Relaxed structures: Fd-3m ZnFe2O4(111) on P63mc AlN(10-10)

2 cells of ZnFe2O4(111) on 4 of AlN(10-10), with [1-10] along [1-21-3]; the film is strained by +4.3% and −3.2% in the plane and −0.1% along its normal. The learned potential PET-MAD placed the film on the substrate, for up to three pairs of terminations. DFT then relaxed up to 6 Å on each side of the interface, with the rest of the substrate held and the rest of the film rigid, and the same atoms of each slab alone.

The interface (56 Al, 40 Fe, 56 N, 80 O and 20 Zn atoms), relaxed in r2SCAN+rVV10:
252
Lattice="3.1016 4.9718 0 -9.3047 4.9718 0 0 0 57.6" pbc="T T F"
N -3.103 3.088 7.173
N -0.002 3.088 7.173
N -6.205 8.06 7.173
N -3.103 8.06 7.173
Al -6.206 4.838 7.37
Al -3.104 4.838 7.37
Al -0.003 4.838 7.37
Al -6.206 9.81 7.37
Al -4.653 2.504 7.94
Al -1.552 2.504 7.94
Al 1.55 2.504 7.94
Al -4.653 7.476 7.94
N -7.756 5.576 8.002
N -4.655 5.576 8.002
N -1.553 5.576 8.002
N 1.548 5.576 8.002
N -4.654 3.065 9.813
N -1.552 3.065 9.813
N 1.55 3.065 9.813
Al -7.755 4.949 9.849
Al -4.654 4.949 9.849
Al -1.552 4.949 9.849
Al 1.55 4.949 9.849
N -4.654 8.037 9.813
N -0.002 0.586 10.699
Al -3.103 2.49 10.695
Al -0.001 2.489 10.695
N -6.205 5.558 10.699
N -3.103 5.558 10.699
N -0.002 5.558 10.699
Al -6.204 7.461 10.695
Al -3.103 7.461 10.695
N -3.102 3.066 12.493
N 0 3.066 12.493
Al -6.203 4.963 12.493
Al -3.102 4.963 12.493
Al 0 4.963 12.493
N -6.203 8.038 12.493
N -3.102 8.038 12.493
Al -6.203 9.935 12.493
Al -1.551 2.477 13.389
N -7.754 5.552 13.389
N -4.652 5.552 13.389
N -1.551 5.552 13.389
N 1.551 5.552 13.389
Al -7.754 7.449 13.389
Al -4.652 7.449 13.389
Al -1.551 7.449 13.389
N -4.652 3.066 15.18
N -1.551 3.066 15.18
N 1.551 3.066 15.18
Al -7.754 4.963 15.18
Al -4.652 4.963 15.18
Al -1.551 4.963 15.18
Al 1.551 4.963 15.18
N -4.652 8.038 15.18
N 0 0.58 16.075
Al -3.102 2.477 16.075
Al 0 2.478 16.075
N -6.203 5.552 16.075
N -3.102 5.552 16.075
N 0 5.552 16.075
Al -6.203 7.449 16.075
Al -3.102 7.449 16.075
N -3.102 3.066 17.866
N 0 3.066 17.866
Al -6.203 4.963 17.866
Al -3.102 4.963 17.866
Al 0 4.963 17.866
N -6.203 8.038 17.866
N -3.102 8.038 17.866
Al -6.203 9.935 17.866
Al -1.551 2.477 18.761
N -7.754 5.552 18.761
N -4.652 5.552 18.761
N -1.551 5.552 18.761
N 1.551 5.552 18.761
Al -7.754 7.449 18.761
Al -4.652 7.449 18.761
Al -1.551 7.449 18.761
Al -7.744 4.954 20.54
Al -1.579 4.979 20.546
Al 1.541 4.966 20.536
N -4.667 3.069 20.579
N -1.575 3.078 20.555
N 1.55 3.067 20.563
Al -4.659 4.968 20.567
N -4.646 8.03 20.565
N 0.004 0.584 21.39
Al -0.025 2.475 21.418
N -0.017 5.58 21.388
Al -3.118 2.505 21.488
N -6.216 5.541 21.453
N -3.113 5.549 21.47
Al -6.19 7.43 21.453
Al -3.109 7.447 21.507
Al -0.069 4.978 23.137
Al -6.181 9.915 23.148
N -0.044 3.089 23.21
N -3.119 3.099 23.34
Al -6.195 4.965 23.28
Al -3.143 5 23.309
N -6.191 8.044 23.257
N -3.119 8.05 23.335
N 1.536 5.61 23.874
N -1.539 5.603 24.049
Al -7.78 7.407 23.991
N -7.791 5.563 24.055
N -4.693 5.602 24.093
Al -4.673 2.509 24.225
Al -1.554 2.493 24.159
Al -4.663 7.417 24.241
O 1.405 3.055 25.63
Fe 1.402 4.945 25.581
Zn -7.867 5.12 25.923
O -1.534 2.491 26.035
Zn -1.631 5.425 25.977
O -4.614 7.96 26.039
O -4.745 2.543 26.116
O -3.321 4.798 26.544
O -0.01 4.795 26.809
O 2.782 4.855 26.819
Fe 0.076 2.76 27.206
Fe -3.088 3.086 27.308
O -7.646 6.432 27.312
Fe -6.334 7.885 27.404
Fe -3.106 8.041 27.427
Fe -4.485 5.516 27.733
Fe 1.388 5.343 28.139
O -4.768 3.846 28.566
O -1.712 3.883 28.576
O -4.578 8.836 28.561
O -3.067 1.642 28.675
O -5.75 6.487 28.691
O -3.165 6.572 28.683
O -0.379 1.582 28.81
O 1.53 3.607 28.759
Zn -7.802 5.753 29.219
Zn -1.555 5.669 29.318
Fe -1.623 2.545 29.915
Fe -4.658 7.485 29.925
Zn -4.715 4.039 30.555
Zn 1.502 4.006 30.712
O -1.68 0.938 31.204
O -3.012 3.142 31.169
O -0.205 3.215 31.209
O -4.781 5.91 31.204
O -6.114 8.114 31.169
O -3.306 8.187 31.209
O -7.865 5.757 31.271
O -1.662 5.757 31.271
Fe -0.09 1.603 32.35
Fe -1.637 4.091 32.354
Fe -6.292 6.577 32.353
Fe -3.191 6.575 32.35
Fe -0.089 6.577 32.353
Fe -4.739 9.062 32.354
O -1.616 2.424 33.434
O -4.718 7.395 33.434
O -9.277 4.966 33.495
O -6.47 5.039 33.535
O -3.074 4.966 33.495
O -0.267 5.039 33.535
O -7.802 7.243 33.5
O -1.599 7.243 33.5
Zn -4.77 4.135 34.146
Zn 1.433 4.135 34.146
Fe -7.861 5.758 34.775
Fe -1.657 5.758 34.775
Zn -1.645 2.408 35.403
Zn -4.747 7.38 35.403
O 0.054 1.503 36.014
O -7.918 4.271 36.049
O -1.715 4.271 36.049
O -3.047 6.475 36.014
O -4.799 4.118 36.116
O 1.404 4.118 36.116
O -6.443 6.548 36.054
O -0.24 6.548 36.054
Fe 1.429 2.452 37.199
Fe -6.328 4.936 37.195
Fe -3.225 4.939 37.197
Fe -0.125 4.936 37.195
Fe 2.978 4.938 37.197
Fe -1.672 7.424 37.199
O -6.21 3.327 38.34
O -0.007 3.327 38.34
O -4.735 5.604 38.345
O 1.468 5.604 38.345
O -7.854 5.757 38.279
O -1.651 5.757 38.279
O -3.404 3.4 38.38
O -6.505 8.372 38.38
Zn -1.703 2.496 38.991
Zn -4.805 7.468 38.991
Fe -4.794 4.12 39.62
Fe 1.409 4.12 39.62
Zn -7.883 5.741 40.248
Zn -1.68 5.741 40.248
O -4.851 2.633 40.894
O 1.352 2.633 40.894
O -6.184 4.837 40.859
O 0.019 4.837 40.859
O -3.376 4.91 40.899
O 2.827 4.909 40.899
O -1.732 2.48 40.961
O -4.834 7.452 40.961
Fe -3.261 3.297 42.04
Fe -0.159 3.3 42.042
Fe -4.809 5.785 42.043
Fe 1.394 5.785 42.043
Fe -6.363 8.269 42.04
Fe -3.26 8.272 42.042
O -4.788 4.118 43.123
O 1.415 4.118 43.123
O -3.144 1.689 43.185
O -0.337 1.762 43.225
O -1.669 3.966 43.19
O -6.246 6.661 43.185
O -3.438 6.734 43.225
O -4.771 8.938 43.19
Zn -1.741 5.833 43.843
Zn -7.937 5.846 43.851
Fe -1.756 2.484 44.415
Fe -4.834 7.467 44.47
Zn -4.931 4.219 45.044
Zn 1.305 4.073 45.088
O -3.186 3.347 45.514
O 1.259 5.951 45.672
O -6.232 8.345 45.675
O -3.465 8.295 45.689
O -0.39 3.291 45.759
O -1.617 5.807 45.84
O -7.924 6.044 45.842
O -4.867 6.028 45.755
Fe -3.403 1.88 46.749
Fe -0.429 1.669 46.796
Fe -1.971 4.188 46.769
Fe -7.917 4.304 46.757
Fe -6.356 6.805 46.897
Fe -3.317 6.804 47.059
O -1.883 2.542 47.743
O -1.71 7.445 47.844
O 0.079 0.282 47.914
O -3.163 5.126 47.892
O -4.863 7.658 47.871
O -6.499 5.151 47.971
Zn -4.808 4.306 48.185
O -7.533 7.499 48.503
Fe -7.884 5.842 49.196
Zn -6.263 8.596 49.345
O -8.373 4.713 50.464

The strained slab of Fd-3m ZnFe2O4(111) alone (40 Fe, 80 O and 20 Zn atoms), relaxed in r2SCAN+rVV10:
140
Lattice="3.1016 4.9718 0 -9.3047 4.9718 0 0 0 40.32" pbc="T T F"
O 1.839 5.294 6.841
Zn -0.276 1.375 7.997
Fe 1.351 4.111 8.057
O 1.029 2.423 8.816
Zn -1.708 5.62 9.133
O -0.031 4.81 9.299
O -1.658 2.294 9.432
O 2.682 4.713 9.363
O -3.374 4.825 9.386
O -1.718 7.464 9.451
O -4.683 7.393 9.582
Fe -3.204 3.141 10.234
Fe -0.116 3.113 10.429
Fe -4.576 5.718 10.535
Fe -3.135 8.074 10.539
Fe -6.128 8.256 10.498
Fe 1.385 5.631 10.573
O -1.662 3.939 11.54
O 1.406 3.863 11.509
O -4.876 4.087 11.543
O -6.161 6.614 11.598
O -4.708 8.981 11.637
O -0.292 1.576 11.677
O 0.017 6.595 11.655
O -3.323 6.574 11.769
Zn -1.603 5.722 12.317
Zn -7.838 5.859 12.281
Fe -1.713 2.485 12.853
Fe -4.801 7.445 12.904
Zn -4.805 4.089 13.509
Zn 1.396 4.082 13.508
O -3.109 3.192 14.13
O -6.21 8.164 14.13
O -1.776 0.988 14.165
O -0.301 3.265 14.17
O -7.962 5.807 14.232
O -1.759 5.807 14.232
O -4.878 5.96 14.165
O -3.402 8.237 14.17
Fe -0.186 1.653 15.311
Fe -1.734 4.141 15.314
Fe -6.388 6.627 15.313
Fe -3.287 6.625 15.311
Fe -0.185 6.627 15.313
Fe -4.835 9.112 15.314
O -1.713 2.474 16.394
O -4.814 7.445 16.394
O -0.069 0.044 16.456
O 1.406 2.321 16.461
O -3.17 5.016 16.456
O -6.566 5.089 16.495
O -0.363 5.089 16.495
O -1.695 7.293 16.461
Zn -4.866 4.185 17.107
Zn 1.337 4.185 17.107
Fe -7.957 5.808 17.735
Fe -1.754 5.808 17.735
Zn -1.742 2.458 18.364
Zn -4.843 7.43 18.364
O -0.042 1.553 18.975
O -8.014 4.321 19.01
O -1.811 4.321 19.01
O -3.144 6.525 18.975
O -6.539 6.598 19.015
O -0.336 6.598 19.015
O -4.895 4.168 19.077
O 1.308 4.168 19.077
Fe 1.333 2.502 20.159
Fe -6.424 4.986 20.156
Fe -3.321 4.989 20.158
Fe -0.221 4.986 20.156
Fe 2.882 4.988 20.158
Fe -1.769 7.474 20.159
O -7.951 5.807 21.239
O -1.748 5.807 21.239
O -6.307 3.377 21.301
O -0.104 3.377 21.301
O -3.5 3.45 21.34
O -4.832 5.654 21.306
O 1.371 5.654 21.306
O -6.602 8.422 21.34
Zn -1.8 2.546 21.952
Zn -4.901 7.518 21.952
Fe -4.89 4.17 22.58
Fe 1.313 4.169 22.58
Zn -7.98 5.791 23.209
Zn -1.777 5.791 23.209
O -6.28 4.886 23.82
O -0.077 4.886 23.82
O -1.829 2.53 23.922
O -4.948 2.683 23.855
O 1.256 2.683 23.855
O -3.473 4.96 23.86
O 2.731 4.959 23.86
O -4.93 7.502 23.922
Fe -3.358 3.348 25
Fe -0.255 3.35 25.003
Fe -4.905 5.835 25.004
Fe 1.298 5.835 25.004
Fe -6.459 8.319 25
Fe -3.357 8.322 25.003
O -3.24 1.739 26.146
O -4.884 4.168 26.084
O 1.319 4.168 26.084
O -6.342 6.711 26.146
O -0.433 1.812 26.185
O -1.765 4.016 26.151
O -3.535 6.784 26.185
O -4.867 8.988 26.151
Zn -8.034 5.896 26.812
Zn -1.838 5.883 26.803
Fe -1.853 2.534 27.375
Fe -4.93 7.517 27.43
Zn 1.208 4.123 28.048
Zn -5.027 4.269 28.004
O -3.283 3.397 28.475
O 1.162 6.001 28.632
O -3.561 8.345 28.649
O -6.328 8.395 28.636
O -0.486 3.341 28.719
O -4.963 6.078 28.715
O -1.713 5.857 28.801
O -8.021 6.094 28.802
Fe -3.499 1.93 29.709
Fe -2.067 4.238 29.73
Fe -8.014 4.354 29.717
Fe -0.526 1.719 29.757
Fe -6.452 6.855 29.858
Fe -3.413 6.854 30.019
O -1.98 2.592 30.704
O -1.806 7.495 30.805
O -4.96 7.708 30.831
O -0.017 0.332 30.875
O -6.595 5.201 30.932
O -3.26 5.176 30.852
Zn -4.905 4.356 31.146
O -7.629 7.549 31.463
Fe -7.98 5.892 32.156
Zn -6.359 8.646 32.306
O -8.469 4.763 33.425

The interface (56 Al, 40 Fe, 56 N, 80 O and 20 Zn atoms), relaxed in r2SCAN+rVV10:
252
Lattice="3.1016 4.9718 0 -9.3047 4.9718 0 0 0 57.6" pbc="T T F"
N -3.103 3.088 7.19
N -0.002 3.088 7.19
N -6.205 8.06 7.19
N -3.103 8.06 7.19
Al -6.206 4.838 7.386
Al -3.104 4.838 7.386
Al -0.003 4.838 7.386
Al -6.206 9.81 7.386
Al -4.653 2.504 7.956
Al -1.552 2.504 7.956
Al 1.55 2.504 7.956
N -7.756 5.576 8.019
N -4.655 5.576 8.019
N -1.553 5.576 8.019
N 1.548 5.576 8.019
Al -4.653 7.476 7.956
N -4.654 3.065 9.829
N -1.552 3.065 9.829
N 1.55 3.065 9.829
N -4.654 8.037 9.829
Al -7.755 4.949 9.865
Al -4.654 4.949 9.865
Al -1.552 4.949 9.865
Al 1.55 4.949 9.865
N -0.002 0.586 10.716
Al -3.103 2.49 10.712
Al -0.001 2.489 10.712
N -6.205 5.558 10.716
N -3.103 5.558 10.716
N -0.002 5.558 10.716
Al -6.204 7.461 10.712
Al -3.103 7.461 10.712
N -3.102 3.066 12.51
N 0 3.066 12.51
Al -6.203 4.963 12.51
Al -3.102 4.963 12.51
Al 0 4.963 12.51
N -6.203 8.038 12.51
N -3.102 8.038 12.51
Al -6.203 9.935 12.51
Al -1.551 2.477 13.406
N -7.754 5.552 13.406
N -4.652 5.552 13.406
N -1.551 5.552 13.406
N 1.551 5.552 13.406
Al -7.754 7.449 13.406
Al -4.652 7.449 13.406
Al -1.551 7.449 13.406
N -4.652 3.066 15.196
N -1.551 3.066 15.196
N 1.551 3.066 15.196
Al -7.754 4.963 15.196
Al -4.652 4.963 15.196
Al -1.551 4.963 15.196
Al 1.551 4.963 15.196
N -4.652 8.038 15.196
N 0 0.58 16.091
Al -3.102 2.477 16.091
Al 0 2.478 16.091
N -6.203 5.552 16.091
N -3.102 5.552 16.091
N 0 5.552 16.091
Al -6.203 7.449 16.091
Al -3.102 7.449 16.091
N -3.102 3.066 17.882
N 0 3.066 17.882
Al -6.203 4.963 17.882
Al -3.102 4.963 17.882
Al 0 4.963 17.882
N -6.203 8.038 17.882
N -3.102 8.038 17.882
Al -6.203 9.935 17.882
Al -1.551 2.477 18.778
N -7.754 5.552 18.778
N -4.652 5.552 18.778
N -1.551 5.552 18.778
N 1.551 5.552 18.778
Al -7.754 7.449 18.778
Al -4.652 7.449 18.778
Al -1.551 7.449 18.778
N 1.544 3.045 20.6
N -4.66 3.065 20.588
N -1.552 3.058 20.593
Al 1.554 4.943 20.558
Al -7.756 4.961 20.583
Al -4.666 4.968 20.563
Al -1.558 4.957 20.555
N -4.664 8.031 20.6
N -0.004 5.544 21.423
N -3.107 5.561 21.428
N -0.018 0.551 21.456
Al -0.001 2.436 21.501
Al -3.111 2.467 21.474
N -6.198 5.536 21.465
Al -6.21 7.43 21.534
Al -3.113 7.464 21.51
Al 0.025 4.908 23.169
Al -3.156 4.973 23.185
N -0.021 3.037 23.342
N -3.114 3.073 23.308
Al -6.222 4.987 23.295
Al -6.192 9.895 23.272
N -6.229 8.006 23.375
N -3.098 8.045 23.352
N -7.777 5.526 24.041
N 1.514 5.521 24.039
N -1.549 5.578 23.966
Al -1.577 2.365 24.138
N -4.628 5.609 24.082
Al -1.556 7.444 24.201
Al -7.772 7.314 24.268
Al -4.658 7.489 24.286
Fe -1.542 4.761 25.604
Zn 1.573 4.816 25.833
O -1.665 2.877 25.939
Zn -4.642 4.838 25.854
O -4.632 2.844 26.035
O 1.51 2.886 26.068
O -4.62 7.86 26.153
O 0.035 0.586 26.588
O -0.168 5.443 26.638
O -6.261 5.488 26.553
O -2.922 5.41 26.68
Fe -7.798 4.656 27.241
Fe -3.062 2.267 27.331
Fe 0.121 2.203 27.445
Fe -6.244 7.113 27.424
Fe -3.106 7.252 27.388
Fe -1.524 4.917 28.102
O -1.581 1.508 28.523
O -7.733 6.472 28.548
O -6.38 3.798 28.588
O -4.596 6.452 28.566
O -6.016 8.723 28.584
O -2.936 3.761 28.715
O -0.119 3.752 28.686
O -1.524 6.672 28.66
Zn 1.636 4.613 29.238
Zn -4.698 4.609 29.251
Fe -4.648 7.955 29.83
Fe -1.546 2.862 29.9
Zn -7.718 6.324 30.502
Zn -1.55 6.372 30.649
O -0.125 2.259 31.122
O -3.227 7.23 31.122
O -2.933 2.186 31.162
O -7.661 4.462 31.157
O -1.458 4.462 31.157
O -4.577 4.615 31.224
O 1.626 4.615 31.224
O -6.035 7.157 31.162
Fe -1.5 1.31 32.306
Fe -6.151 3.795 32.305
Fe -3.048 3.798 32.303
Fe 0.052 3.795 32.305
Fe -4.602 6.282 32.306
Fe -6.15 8.769 32.303
O -0.064 0.434 33.448
O -1.521 2.977 33.386
O -3.165 5.406 33.448
O -4.623 7.949 33.386
O -4.64 3.129 33.453
O 1.563 3.129 33.453
O -5.972 5.333 33.487
O 0.231 5.333 33.487
Zn -7.673 6.238 34.099
Zn -1.47 6.238 34.099
Fe -4.582 4.614 34.727
Fe 1.621 4.614 34.727
Zn -1.493 2.992 35.356
Zn -4.594 7.964 35.356
O -1.423 1.129 36.002
O -6 3.824 36.007
O 0.203 3.824 36.007
O -3.192 3.897 35.967
O -4.525 6.101 36.002
O -6.294 8.869 35.967
O -7.644 6.254 36.069
O -1.441 6.254 36.069
Fe -6.115 5.436 37.148
Fe 0.088 5.436 37.148
Fe 0.087 0.462 37.15
Fe -4.567 2.948 37.151
Fe 1.636 2.948 37.151
Fe -3.014 5.434 37.15
O -4.588 4.615 38.231
O 1.615 4.615 38.231
O 0.266 2 38.332
O -3.13 2.073 38.293
O -7.707 4.768 38.298
O -1.504 4.768 38.298
O -6.232 7.045 38.293
O -2.836 6.972 38.332
Zn -1.435 2.904 38.944
Zn -4.536 7.876 38.944
Fe -7.649 6.253 39.572
Fe -1.445 6.253 39.572
Zn -4.559 4.631 40.2
Zn 1.644 4.631 40.2
O -4.49 2.768 40.847
O 1.714 2.768 40.847
O -6.259 5.536 40.812
O -0.055 5.536 40.812
O 0.238 0.491 40.852
O -1.406 2.921 40.914
O -2.863 5.463 40.852
O -4.507 7.892 40.914
Fe -2.979 2.1 41.995
Fe 0.123 2.103 41.993
Fe -7.634 4.587 41.996
Fe -1.43 4.587 41.996
Fe -6.081 7.072 41.995
Fe -2.978 7.075 41.993
O -1.469 1.434 43.143
O -6.197 3.711 43.138
O 0.006 3.711 43.138
O -7.654 6.254 43.076
O -1.451 6.254 43.076
O -4.57 6.406 43.143
O -2.801 3.639 43.177
O -5.902 8.611 43.177
Zn -4.474 4.537 43.775
Zn 1.687 4.54 43.846
Fe -4.496 7.891 44.351
Fe -1.461 2.85 44.458
Zn -1.389 6.272 45.001
Zn -7.616 6.387 45.037
O -7.547 4.479 45.514
O -3.122 7.077 45.605
O -5.889 7.181 45.618
O -2.822 2.074 45.658
O -0.021 2.151 45.709
O -1.513 4.431 45.661
O -4.442 4.504 45.753
O 1.697 4.451 45.906
Fe -6.05 3.741 46.633
Fe -5.887 8.837 46.653
Fe -2.998 3.598 46.845
Fe -0.06 3.785 46.763
Fe -4.539 6.255 46.77
Fe -1.369 1.133 47.151
O -5.942 5.346 47.703
O -4.456 7.964 47.706
O -1.457 2.891 47.812
O -4.555 2.953 47.941
O 0.195 5.228 47.928
O 0.11 0.178 47.995
O -3.259 5.239 48.125
Zn -1.491 6.019 48.233
Fe -4.839 4.528 49.037
Zn -7.592 4.733 49.016
O -6.154 4.461 50.226

The strained slab of Fd-3m ZnFe2O4(111) alone (40 Fe, 80 O and 20 Zn atoms), relaxed in r2SCAN+rVV10:
140
Lattice="3.1016 4.9718 0 -9.3047 4.9718 0 0 0 40.32" pbc="T T F"
O -0.692 4.84 7.017
Zn 0.231 3.77 8.242
Fe -1.33 6.024 8.161
Zn -4.544 4.615 9.146
O -4.495 2.723 9.203
O 1.426 2.786 9.325
O -2.838 5.431 9.273
O -6.166 5.483 9.413
O -0.07 5.395 9.511
O -4.512 7.952 9.486
O -1.343 2.89 9.551
Fe -6.189 7.283 10.1
Fe -2.909 2.063 10.444
Fe -3.056 7.045 10.459
Fe 0.145 2.182 10.646
Fe -7.413 4.592 10.568
Fe -1.451 4.586 10.67
O -7.777 6.182 11.54
O -1.416 1.302 11.629
O -4.467 6.259 11.608
O -1.478 6.304 11.575
O -5.97 8.584 11.594
O -6.215 3.648 11.717
O -2.867 3.638 11.688
O -0.059 3.685 11.817
Zn 1.701 4.45 12.309
Zn -4.54 4.473 12.34
Fe -1.542 2.754 12.949
Fe -4.657 7.73 12.86
Zn -7.723 6.117 13.549
Zn -1.537 6.139 13.544
O -2.921 1.975 14.199
O -0.114 2.048 14.159
O -7.649 4.252 14.194
O -1.446 4.252 14.194
O -6.023 6.947 14.199
O -3.215 7.02 14.159
O -4.565 4.405 14.261
O 1.638 4.405 14.261
Fe -1.488 1.099 15.344
Fe -6.139 3.585 15.343
Fe -3.036 3.587 15.34
Fe 0.064 3.585 15.343
Fe -4.59 6.071 15.344
Fe -6.138 8.559 15.34
O -1.51 2.767 16.424
O -4.611 7.738 16.424
O -0.052 0.224 16.486
O -4.628 2.919 16.49
O 1.575 2.919 16.49
O -5.96 5.123 16.525
O 0.243 5.123 16.525
O -3.154 5.196 16.486
Zn -7.661 6.027 17.136
Zn -1.458 6.027 17.136
Fe -4.57 4.404 17.765
Fe 1.633 4.404 17.765
Zn -1.481 2.782 18.393
Zn -4.582 7.754 18.393
O -1.411 0.919 19.039
O -5.988 3.614 19.044
O 0.215 3.614 19.044
O -3.18 3.687 19.004
O -4.513 5.891 19.039
O -6.282 8.659 19.004
O -7.632 6.043 19.106
O -1.429 6.043 19.106
Fe 0.099 0.252 20.188
Fe -4.555 2.738 20.189
Fe 1.648 2.738 20.189
Fe -6.103 5.226 20.185
Fe -3.002 5.223 20.188
Fe 0.1 5.226 20.185
O -3.119 1.863 21.331
O -4.576 4.405 21.269
O 1.627 4.405 21.269
O -7.695 4.557 21.335
O -1.492 4.557 21.335
O -6.22 6.834 21.331
O 0.278 1.79 21.37
O -2.824 6.762 21.37
Zn -1.423 2.694 21.981
Zn -4.524 7.666 21.981
Fe -7.637 6.042 22.61
Fe -1.433 6.042 22.61
Zn -4.547 4.421 23.238
Zn 1.656 4.421 23.238
O -6.247 5.325 23.849
O -0.043 5.325 23.849
O -4.478 2.557 23.884
O -9.054 5.252 23.889
O -2.851 5.252 23.889
O -7.579 7.529 23.884
O -1.394 2.71 23.951
O -4.495 7.682 23.951
Fe -2.967 1.89 25.033
Fe 0.135 1.893 25.03
Fe -7.622 4.377 25.034
Fe -1.418 4.377 25.034
Fe -6.069 6.862 25.033
Fe -2.966 6.864 25.03
O -7.643 6.044 26.114
O -1.439 6.044 26.114
O -1.457 1.224 26.18
O -2.789 3.428 26.215
O -6.185 3.501 26.175
O 0.018 3.501 26.175
O -4.559 6.196 26.18
O -5.891 8.4 26.215
Zn -4.462 4.327 26.812
Zn 1.699 4.33 26.883
Fe -4.484 7.681 27.388
Fe -1.449 2.639 27.495
Zn -1.377 6.061 28.038
Zn -7.604 6.177 28.075
O -7.535 4.269 28.552
O -3.11 6.867 28.642
O -2.81 1.863 28.695
O -0.009 1.94 28.747
O -1.501 4.221 28.698
O -5.877 6.97 28.655
O -4.431 4.293 28.79
O 1.709 4.241 28.943
Fe -6.038 3.531 29.67
Fe -5.875 8.627 29.69
Fe -0.048 3.575 29.8
Fe -4.528 6.045 29.808
Fe -2.986 3.387 29.882
Fe -1.358 0.923 30.188
O -5.93 5.136 30.741
O -4.444 7.754 30.744
O -1.445 2.681 30.85
O -4.543 2.742 30.979
O -9.183 4.939 31.032
O 0.207 5.018 30.965
O -3.247 5.029 31.162
Zn -1.479 5.808 31.271
Fe -4.827 4.317 32.075
Zn -7.58 4.523 32.053
O -6.142 4.251 33.264
